Relaxed surfaces of KSb2Y2Te2Th (R3m)

Miller indices refer to the conventional cell with roughly a = 4.4 Å, c = 46.4 Å. A slab's termination, or an adsorbate's site, needn't be the most stable one. Unless it was free, the lattice is the bulk crystal's, which may come from another functional.

A (11-20) slab with K4Te6Y2 beyond the crystal's formula (8 K, 8 Sb, 14 Te, 4 Th and 10 Y atoms), relaxed in r2SCAN+rVV10:
44
Lattice="7.6772 0 0 2.5591 15.3985 0 0 0 31.1335" pbc="T T F"
K 2.722 15.043 7.619
Te 5.07 12.665 7.869
Te 1.263 2.375 9.833
K 6.3 15.361 9.752
Te 8.824 13.091 10.049
Y 3.708 11.726 10.146
K 7.655 0.083 12.086
Te 4.971 2.434 12.146
Th 2.265 3.979 12.083
Sb 7.587 6.065 12.172
Sb 2.711 9.556 12.156
Te 5.303 13.111 12.266
Y 7.959 11.513 12.418
Y 5.164 7.806 12.642
Th 6.261 4.211 14.311
K 3.905 0.067 14.366
Sb 3.685 5.938 14.424
Y 8.971 7.81 14.354
Y 3.979 11.386 14.402
Te 1.19 2.341 14.459
Sb 6.507 9.64 14.506
Te 9.119 13.182 14.547
Sb 2.668 9.64 16.628
Te 5.28 13.182 16.587
Te 5.029 2.341 16.674
Sb 7.523 5.938 16.71
Y 7.818 11.386 16.732
K 0.067 0.067 16.767
Th 2.423 4.211 16.823
Y 5.132 7.81 16.78
Y 1.325 7.806 18.491
Y 4.12 11.513 18.716
Te 9.141 13.111 18.867
K 3.816 0.083 19.047
Te 1.132 2.434 18.988
Sb 3.748 6.065 18.961
Sb 6.549 9.556 18.977
Th 6.104 3.979 19.051
Y 7.546 11.726 20.988
Te 4.985 13.091 21.084
Te 5.102 2.375 21.301
K 10.139 15.361 21.381
Te 8.909 12.665 23.265
K 6.56 15.043 23.514

A (11-20) slab with K2Te2 beyond the crystal's formula (7 K, 10 Sb, 12 Te, 5 Th and 10 Y atoms), relaxed in r2SCAN+rVV10:
44
Lattice="7.6772 0 0 2.5591 15.3985 0 0 0 28.9173" pbc="T T F"
K 7.637 0.265 7.576
Te 5.075 2.412 7.665
Te 9.327 12.924 9.747
K 6.516 15.381 9.778
Th 6.104 4.027 9.881
Te 1.131 2.42 9.987
Sb 3.717 6.078 9.97
Sb 6.467 9.566 9.964
Y 8.933 7.86 10.38
Y 4.016 11.252 10.429
Th 2.439 4.221 12.141
Y 7.788 11.373 12.144
K 2.559 15.339 12.122
Te 5.016 2.311 12.219
Sb 7.528 5.953 12.171
Y 5.116 7.821 12.216
Te 5.295 13.195 12.235
Sb 2.587 9.571 12.412
K 3.887 0.027 14.459
Te 1.206 2.329 14.459
Th 6.32 4.199 14.459
Sb 3.765 6.003 14.459
Y 8.843 7.705 14.459
Sb 6.441 9.615 14.459
Y 3.962 11.425 14.459
Te 9.036 13.094 14.459
Sb 2.587 9.571 16.506
Te 5.016 2.311 16.698
Sb 7.528 5.953 16.746
Y 5.116 7.821 16.701
Te 5.295 13.195 16.683
Th 2.439 4.221 16.777
Y 7.788 11.373 16.774
K 2.559 15.339 16.796
Y 8.933 7.86 18.537
Y 4.016 11.252 18.488
Te 1.131 2.42 18.93
Sb 3.717 6.078 18.947
Th 6.104 4.027 19.037
Sb 6.467 9.566 18.953
K 6.516 15.381 19.14
Te 9.327 12.924 19.171
K 7.637 0.265 21.341
Te 5.075 2.412 21.252

A (11-20) slab with K2Te4Y2 beyond the crystal's formula (6 K, 8 Sb, 12 Te, 4 Th and 10 Y atoms), relaxed in r2SCAN+rVV10:
40
Lattice="7.6772 0 0 2.5591 15.3985 0 0 0 26.7011" pbc="T T F"
K 0.238 0.295 7.451
Te 5.232 2.379 7.63
Te 4.976 12.809 7.683
Y 7.411 11.434 8.248
K 3.818 0.064 9.727
Th 6.13 3.976 9.907
Sb 3.751 6.044 9.935
Te 9.137 13.101 9.883
Te 1.174 2.416 9.988
Sb 6.452 9.426 10.032
Y 4.065 11.391 10.262
Y 1.373 7.798 10.421
K 0.02 0.041 12.14
Th 2.449 4.229 12.136
Te 5.014 2.304 12.247
Sb 7.526 5.934 12.18
Y 5.073 7.742 12.238
Y 7.806 11.372 12.228
Sb 2.633 9.629 12.342
Te 5.264 13.184 12.291
Sb 6.472 9.629 14.359
Te 9.103 13.184 14.41
Te 1.176 2.304 14.454
Sb 3.687 5.934 14.521
Y 8.912 7.742 14.463
Y 3.967 11.372 14.473
K 3.858 0.041 14.561
Th 6.288 4.229 14.565
Y 5.212 7.798 16.28
Y 7.903 11.391 16.439
Te 5.013 2.416 16.713
Sb 2.614 9.426 16.669
Th 2.292 3.976 16.794
Sb 7.59 6.044 16.766
Te 5.298 13.101 16.819
K 7.656 0.064 16.974
Y 3.572 11.434 18.453
Te 8.814 12.809 19.018
Te 1.394 2.379 19.071
K 4.077 0.295 19.25

A (11-20) slab with Te4Y2 beyond the crystal's formula (10 K, 20 Sb, 24 Te, 10 Th and 22 Y atoms), relaxed in r2SCAN+rVV10:
86
Lattice="7.6772 0 0 -2.5591 30.797 0 0 0 26.7011" pbc="T T F"
K 2.829 15.477 7.444
Te 4.754 2.823 7.538
Te 5.363 12.841 7.552
Te 0.243 17.798 7.581
Sb -0.203 6.153 7.732
Te -0.076 28.045 7.654
Sb 2.538 9.552 7.773
Th 2.265 4.425 8.127
Y 4.996 7.918 8.239
Y 0.108 11.309 8.213
Y 2.39 26.766 8.204
K 3.828 0.015 9.475
K -1.25 15.441 9.631
Th 6.205 4.235 9.933
Y 3.904 11.45 9.876
Th 1.105 19.339 9.876
Te 4.072 28.421 9.897
Te 1.086 2.321 9.967
Te 1.391 13.217 10.023
Te 3.784 17.737 9.999
Sb -1.302 21.401 9.95
Sb 1.441 24.79 10.047
Y 1.203 7.88 10.054
Sb 3.708 6.115 10.213
Sb 6.382 9.636 10.222
Y -0.973 26.76 10.238
Y 3.999 23.137 10.449
Th 5.064 19.552 12.114
Te 4.96 2.25 12.156
Sb -0.136 6.024 12.198
Sb 2.572 9.669 12.22
Te 5.201 13.179 12.154
K 2.607 15.409 12.248
Te -0.033 17.69 12.217
Sb 2.478 21.282 12.202
Y 0.032 23.099 12.218
Y 2.771 26.75 12.224
K -2.542 30.79 12.156
Th 2.398 4.162 12.312
Sb 5.273 24.988 12.339
Te 0.215 28.555 12.261
Y 5.057 7.838 12.391
Y 0.075 11.471 12.364
Y 1.218 7.838 14.31
Y 3.914 11.471 14.337
Th 6.237 4.162 14.389
Sb 1.435 24.988 14.362
Te 4.053 28.555 14.44
Te 1.122 2.25 14.545
Sb 3.702 6.024 14.503
Sb 6.41 9.669 14.481
Te 1.363 13.179 14.547
K -1.232 15.409 14.453
Te 3.806 17.69 14.484
Sb -1.361 21.282 14.499
Y 3.871 23.099 14.483
Y -1.068 26.75 14.477
K 1.296 30.79 14.545
Th 1.225 19.552 14.587
Y 0.16 23.137 16.253
Sb -0.131 6.115 16.488
Sb 2.544 9.636 16.479
Y 2.866 26.76 16.463
Y 5.042 7.88 16.647
Te 4.924 2.321 16.734
Te 5.23 13.217 16.678
Te -0.055 17.737 16.702
Sb 5.279 24.79 16.654
Th 2.366 4.235 16.768
Y 0.066 11.45 16.825
Th 4.944 19.339 16.825
Sb 2.536 21.401 16.751
Te 0.233 28.421 16.804
K 2.588 15.441 17.07
K 7.666 0.015 17.226
Y 1.158 7.918 18.462
Y 3.946 11.309 18.488
Y -1.449 26.766 18.497
Th 6.103 4.425 18.574
Sb 6.376 9.552 18.928
Sb 3.635 6.153 18.969
Te 3.762 28.045 19.048
Te 1.524 12.841 19.149
Te 4.081 17.798 19.12
Te 0.916 2.823 19.163
K -1.01 15.477 19.258

A (11-20) slab with KTe2Th beyond the crystal's formula (6 K, 10 Sb, 12 Te, 6 Th and 10 Y atoms), relaxed in r2SCAN+rVV10:
44
Lattice="7.6772 0 0 2.5591 15.3985 0 0 0 26.7011" pbc="T T F"
K 7.639 0.063 7.547
Te 5.046 2.505 7.583
Sb 7.858 6.055 7.748
Te 4.975 12.855 7.67
Th 2.623 4.331 8.144
Y 7.343 11.352 8.241
K 6.422 15.396 9.805
Th 6.392 4.299 9.869
Te 9.049 13.06 9.895
Te 1.229 2.276 9.957
Sb 3.905 6.213 10.036
Sb 6.341 9.465 10.089
Y 8.862 7.648 10.166
Y 4.017 11.43 10.247
K 0.044 0.034 12.227
Te 5.141 2.339 12.161
Sb 2.588 9.575 12.18
Th 2.552 4.206 12.251
Sb 7.621 5.98 12.257
Y 7.723 11.268 12.278
Te 5.22 13.157 12.321
Y 5.127 7.772 12.354
Y 8.965 7.772 14.347
Sb 3.782 5.98 14.444
Y 3.884 11.268 14.423
Te 9.059 13.157 14.38
K 3.882 0.034 14.474
Te 1.302 2.339 14.541
Th 6.39 4.206 14.45
Sb 6.427 9.575 14.521
Y 5.023 7.648 16.535
Y 7.856 11.43 16.454
Sb 2.503 9.465 16.612
Te 5.068 2.276 16.744
Sb 7.743 6.213 16.665
Th 2.554 4.299 16.832
Te 5.21 13.06 16.806
K 2.584 15.396 16.896
Y 3.505 11.352 18.46
Th 6.461 4.331 18.557
Sb 4.02 6.055 18.953
Te 8.814 12.855 19.031
Te 1.208 2.505 19.118
K 3.8 0.063 19.154

A (11-20) slab with Sb2Te2Th2 beyond the crystal's formula (4 K, 10 Sb, 10 Te, 6 Th and 8 Y atoms), relaxed in r2SCAN+rVV10:
38
Lattice="7.6772 0 0 2.5591 15.3985 0 0 0 26.7011" pbc="T T F"
Te 4.972 2.632 7.55
Sb 7.728 6.073 7.802
Th 2.496 4.338 7.998
K 6.626 15.287 9.581
Th 6.312 4.26 9.817
Te 9.229 12.923 9.823
Te 1.229 2.337 9.921
Sb 3.746 6.111 10.039
Sb 6.328 9.585 10.008
Y 8.723 7.757 10.138
Y 3.951 11.334 10.46
Y 7.782 11.396 12.044
K 2.605 15.345 12.069
Te 5.094 2.303 12.155
Y 5.091 7.83 12.209
Th 2.493 4.142 12.269
Sb 7.593 5.974 12.273
Sb 2.534 9.524 12.291
Te 5.281 13.193 12.302
Th 6.331 4.142 14.432
Sb 3.755 5.974 14.428
Sb 6.373 9.524 14.41
Te 9.12 13.193 14.399
Te 1.255 2.303 14.547
Y 8.929 7.83 14.492
K 6.443 15.345 14.632
Y 3.944 11.396 14.657
Y 7.79 11.334 16.241
Y 4.884 7.757 16.563
Sb 7.584 6.111 16.662
Sb 2.489 9.585 16.693
Te 5.068 2.337 16.78
Th 2.474 4.26 16.884
Te 5.39 12.923 16.878
K 2.788 15.287 17.12
Th 6.335 4.338 18.703
Sb 3.889 6.073 18.899
Te 1.133 2.632 19.152

A (11-20) slab with K2Sb2Te2Th2 beyond the crystal's formula (6 K, 10 Sb, 10 Te, 6 Th and 8 Y atoms), relaxed in r2SCAN+rVV10:
40
Lattice="7.6772 0 0 2.5591 15.3985 0 0 0 26.7011" pbc="T T F"
K 7.432 0.133 7.57
Te 4.951 2.461 7.611
Sb 7.753 5.974 7.772
Th 2.549 4.319 8.126
Te 9.273 13.002 9.76
Te 1.203 2.254 9.95
Th 6.338 4.273 9.909
K 6.549 15.338 9.912
Sb 3.808 6.18 10.039
Sb 6.363 9.612 9.97
Y 8.729 7.715 10.13
Y 3.982 11.314 10.453
Y 7.771 11.343 12.057
Te 5.103 2.302 12.186
Y 5.12 7.815 12.235
K 2.611 15.363 12.156
Th 2.508 4.17 12.261
Sb 7.617 6.001 12.287
Sb 2.552 9.54 12.277
Te 5.273 13.163 12.332
Th 6.347 4.17 14.44
Sb 3.778 6.001 14.414
Sb 6.391 9.54 14.424
Te 9.111 13.163 14.369
Te 1.264 2.302 14.515
Y 8.958 7.815 14.466
K 6.45 15.363 14.545
Y 3.932 11.343 14.644
Y 7.821 11.314 16.248
Y 4.89 7.715 16.571
Sb 7.647 6.18 16.662
Sb 2.525 9.612 16.731
Te 5.042 2.254 16.751
Th 2.499 4.273 16.792
K 2.711 15.338 16.789
Te 5.435 13.002 16.941
Th 6.388 4.319 18.575
Sb 3.914 5.974 18.929
K 3.594 0.133 19.132
Te 1.112 2.461 19.09

A (11-20) slab (5 K, 10 Sb, 10 Te, 5 Th and 10 Y atoms), relaxed in r2SCAN+rVV10:
40
Lattice="7.6772 0 0 2.5591 15.3985 0 0 0 24.4849" pbc="T T F"
K 2.707 15.211 7.421
Te 4.825 2.586 7.614
Te 5.434 12.878 7.572
Sb 7.568 6.072 7.743
Sb 2.618 9.548 7.761
Th 2.357 4.315 8.174
Y 5.069 7.853 8.205
Y 7.849 11.273 8.166
K 6.415 15.367 9.802
Y 3.965 11.402 9.917
Te 1.09 2.196 9.955
Th 6.257 4.199 9.955
Te 9.126 13.209 9.984
Y 8.958 7.844 10.054
Sb 3.763 6.079 10.166
Sb 6.456 9.616 10.166
Te 5.035 2.281 12.242
Th 2.428 4.124 12.242
Sb 7.582 5.995 12.242
Y 5.095 7.802 12.242
Sb 2.614 9.655 12.242
Y 7.816 11.462 12.242
Te 5.22 13.122 12.242
K 2.596 15.384 12.242
Sb 3.763 6.079 14.319
Sb 6.456 9.616 14.319
Y 8.958 7.844 14.431
Te 1.09 2.196 14.53
Th 6.257 4.199 14.53
Te 9.126 13.209 14.501
Y 3.965 11.402 14.568
K 6.415 15.367 14.683
Th 2.357 4.315 16.311
Y 5.069 7.853 16.28
Y 7.849 11.273 16.319
Sb 7.568 6.072 16.742
Sb 2.618 9.548 16.724
Te 4.825 2.586 16.871
Te 5.434 12.878 16.913
K 2.707 15.211 17.064

A (11-20) slab with K4Te4Y2 beyond the crystal's formula (8 K, 8 Sb, 12 Te, 4 Th and 10 Y atoms), relaxed in r2SCAN+rVV10:
42
Lattice="7.6772 0 0 2.5591 15.3985 0 0 0 31.1335" pbc="T T F"
K 7.659 0.074 7.989
Te 1.494 2.301 9.822
Te 9.04 12.83 9.804
K 4.017 0.047 10.17
Y 3.806 11.288 10.572
K 7.661 0.055 12.143
Sb 7.623 6.056 12.11
Th 2.31 4.031 12.175
Te 5.024 2.446 12.268
Sb 2.518 9.42 12.274
Y 7.763 11.295 12.318
Te 5.236 13.165 12.258
Y 5.224 7.922 12.457
Sb 3.71 6.015 14.324
Th 6.321 4.327 14.377
Te 8.985 13.104 14.429
K 3.84 0.037 14.491
Te 1.197 2.363 14.481
Y 8.874 7.744 14.483
Sb 6.406 9.616 14.54
Y 3.87 11.35 14.5
K 7.679 0.037 16.642
Sb 2.567 9.616 16.594
Y 7.709 11.35 16.634
Te 5.036 2.363 16.652
Y 5.035 7.744 16.65
Te 5.146 13.104 16.705
Th 2.483 4.327 16.756
Sb 7.549 6.015 16.81
Y 1.386 7.922 18.677
Y 3.925 11.295 18.816
Te 1.185 2.446 18.866
Sb 6.356 9.42 18.859
Te 9.074 13.165 18.875
K 3.822 0.055 18.991
Th 6.149 4.031 18.959
Sb 3.785 6.056 19.023
Y 7.645 11.288 20.561
K 0.179 0.047 20.963
Te 5.333 2.301 21.311
Te 5.202 12.83 21.33
K 3.82 0.074 23.145

A (11-20) slab with K4Te8Th2Y2 beyond the crystal's formula (7 K, 6 Sb, 14 Te, 5 Th and 8 Y atoms), relaxed in r2SCAN+rVV10:
40
Lattice="7.6772 0 0 2.5591 15.3985 0 0 0 28.9173" pbc="T T F"
K 10.036 15.179 7.386
Te 5.208 2.645 7.826
Te 4.838 12.785 7.78
K 6.282 15.346 9.535
Te 1.363 2.524 9.944
Te 8.775 13.101 10.047
Th 6.384 3.936 10.116
Y 3.661 11.737 10.098
K 0.104 0.008 12.041
Sb 7.689 6.118 12.066
Sb 2.699 9.522 12.118
Te 5.063 2.275 12.322
Th 2.44 4.171 12.322
Te 5.293 13.029 12.263
Y 7.966 11.478 12.364
Y 5.115 7.71 12.498
Te 1.237 2.288 14.459
Th 6.377 4.325 14.459
Sb 3.761 6.003 14.459
Y 1.335 7.789 14.459
Sb 6.533 9.58 14.459
Y 3.977 11.278 14.459
Te 9.197 13.194 14.459
K 6.432 15.311 14.459
Y 5.115 7.71 16.419
Te 5.063 2.275 16.595
Th 2.44 4.171 16.595
Y 7.966 11.478 16.553
Te 5.293 13.029 16.655
Sb 2.699 9.522 16.799
K 0.104 0.008 16.877
Sb 7.689 6.118 16.852
Th 6.384 3.936 18.801
Y 3.661 11.737 18.819
Te 8.775 13.101 18.871
Te 1.363 2.524 18.973
K 6.282 15.346 19.383
Te 5.208 2.645 21.092
Te 4.838 12.785 21.137
K 10.036 15.179 21.531

A (11-20) slab with Te2Y2 beyond the crystal's formula (5 K, 10 Sb, 12 Te, 5 Th and 12 Y atoms), relaxed in r2SCAN+rVV10:
44
Lattice="7.6772 0 0 2.5591 15.3985 0 0 0 28.9173" pbc="T T F"
Te 5.08 12.612 7.562
Y 7.549 11.338 8.241
K 6.13 15.364 9.533
Te 1.052 2.586 9.83
Sb 3.833 6.052 9.942
Te 9.095 13.097 9.938
Sb 6.491 9.43 10.084
Y 4.046 11.381 10.124
Y 1.413 7.834 10.412
Th 6.27 4.284 10.49
K 0.04 0.069 12.099
Te 4.935 2.166 12.214
Th 2.473 4.21 12.167
Te 5.248 13.168 12.18
Y 5.107 7.781 12.31
Sb 2.688 9.699 12.297
Y 7.789 11.376 12.302
Sb 7.687 6.144 12.397
Te 1.237 2.322 14.459
Th 6.309 4.16 14.459
Sb 3.759 5.991 14.459
Y 1.373 7.897 14.459
Sb 6.446 9.616 14.459
Y 3.977 11.456 14.459
Te 9.07 13.176 14.459
K 6.379 15.342 14.459
Sb 7.687 6.144 16.52
Y 5.107 7.781 16.607
Sb 2.688 9.699 16.62
Y 7.789 11.376 16.616
Te 4.935 2.166 16.703
Te 5.248 13.168 16.737
K 0.04 0.069 16.818
Th 2.473 4.21 16.75
Th 6.27 4.284 18.428
Y 1.413 7.834 18.505
Sb 6.491 9.43 18.834
Y 4.046 11.381 18.793
Sb 3.833 6.052 18.975
Te 9.095 13.097 18.979
Te 1.052 2.586 19.087
K 6.13 15.364 19.384
Y 7.549 11.338 20.676
Te 5.08 12.612 21.355

A (11-20) slab with K2Sb2Te4Y4 beyond the crystal's formula (6 K, 10 Sb, 12 Te, 4 Th and 12 Y atoms), relaxed in r2SCAN+rVV10:
44
Lattice="7.6772 0 0 2.5591 15.3985 0 0 0 26.7011" pbc="T T F"
K 0.244 0.157 7.486
Te 5.395 2.546 7.541
Te 5.254 12.835 7.582
Sb 2.371 9.494 7.794
Y 4.763 7.942 8.209
Y 7.678 11.323 8.237
K 3.88 0.089 9.592
Th 6.284 3.956 9.933
Y 3.879 11.393 9.933
Te 1.25 2.352 10.048
Sb 3.746 5.941 10.007
Te 9.055 13.197 10.015
Y 1.365 7.883 10.24
Sb 6.389 9.509 10.152
Te 5.032 2.278 12.201
Th 2.466 4.19 12.228
Sb 7.574 5.968 12.157
Te 5.184 13.123 12.154
K 0.028 0 12.261
Y 5.05 7.735 12.314
Sb 2.583 9.639 12.304
Y 7.749 11.429 12.322
K 3.867 0 14.44
Y 8.889 7.735 14.387
Sb 6.422 9.639 14.397
Y 3.91 11.429 14.379
Te 1.193 2.278 14.5
Th 6.305 4.19 14.473
Sb 3.736 5.968 14.544
Te 9.022 13.123 14.548
Y 5.204 7.883 16.461
Sb 2.55 9.509 16.549
Te 5.089 2.352 16.653
Sb 7.585 5.941 16.694
Te 5.217 13.197 16.686
Th 2.445 3.956 16.769
Y 7.717 11.393 16.768
K 0.041 0.089 17.109
Y 8.601 7.942 18.492
Y 3.84 11.323 18.464
Sb 6.209 9.494 18.907
Te 9.093 12.835 19.119
K 4.083 0.157 19.215
Te 1.556 2.546 19.16

A (11-20) slab with Sb2Te4Th2Y2 beyond the crystal's formula (4 K, 10 Sb, 12 Te, 6 Th and 10 Y atoms), relaxed in r2SCAN+rVV10:
42
Lattice="7.6772 0 0 2.5591 15.3985 0 0 0 26.7011" pbc="T T F"
Te 5.028 2.74 7.488
Te 4.999 12.678 7.639
Sb 7.806 6.185 7.786
Th 2.534 4.377 8.045
Y 7.396 11.277 8.193
K 3.895 0.003 9.463
Th 6.362 4.301 9.811
Te 1.227 2.335 9.908
Te 9.056 12.992 9.882
Sb 3.844 6.155 10.056
Sb 6.377 9.482 10.147
Y 8.856 7.664 10.221
Y 4.05 11.464 10.239
K 0.045 0.015 12.116
Te 5.113 2.313 12.124
Sb 2.615 9.581 12.198
Th 2.522 4.145 12.257
Sb 7.6 5.945 12.27
Y 5.119 7.771 12.335
Y 7.774 11.333 12.264
Te 5.269 13.204 12.299
Th 6.36 4.145 14.444
Sb 3.761 5.945 14.431
Y 8.957 7.771 14.366
Y 3.936 11.333 14.437
Te 9.108 13.204 14.403
Sb 6.453 9.581 14.503
K 3.883 0.015 14.585
Te 1.275 2.313 14.577
Y 5.018 7.664 16.48
Y 7.889 11.464 16.462
Sb 7.683 6.155 16.645
Sb 2.538 9.482 16.554
Te 5.066 2.335 16.793
Te 5.218 12.992 16.819
Th 2.523 4.301 16.89
K 0.057 0.003 17.238
Y 3.557 11.277 18.508
Th 6.373 4.377 18.656
Sb 3.967 6.185 18.915
Te 8.837 12.678 19.062
Te 1.19 2.74 19.213

A (11-20) slab with K4Te6Th2Y2 beyond the crystal's formula (7 K, 6 Sb, 12 Te, 5 Th and 8 Y atoms), relaxed in r2SCAN+rVV10:
38
Lattice="7.6772 0 0 2.5591 15.3985 0 0 0 28.9173" pbc="T T F"
K 7.452 0.448 7.693
Te 5 2.728 7.876
Te 9.055 12.874 9.82
K 3.924 0.136 9.937
Te 1.242 2.449 10.059
Th 6.272 3.992 10.222
Y 3.748 11.275 10.508
Sb 7.719 6.14 11.988
Sb 2.542 9.367 12.238
Te 5.272 13.078 12.21
K 2.573 15.326 12.17
Th 2.463 4.221 12.327
Y 7.829 11.285 12.291
Te 5.077 2.263 12.416
Y 5.156 7.734 12.41
Te 1.29 2.27 14.459
Th 6.485 4.351 14.459
Sb 3.84 6.036 14.459
Y 8.903 7.622 14.459
Sb 6.474 9.55 14.459
Y 3.893 11.179 14.459
Te 9.05 13.005 14.459
K 6.409 15.302 14.459
Te 5.077 2.263 16.501
Y 5.156 7.734 16.508
Th 2.463 4.221 16.59
Y 7.829 11.285 16.626
Sb 2.542 9.367 16.679
Te 5.272 13.078 16.707
K 2.573 15.326 16.747
Sb 7.719 6.14 16.929
Y 3.748 11.275 18.409
Th 6.272 3.992 18.695
Te 1.242 2.449 18.858
K 3.924 0.136 18.981
Te 9.055 12.874 19.097
Te 5 2.728 21.041
K 7.452 0.448 21.224
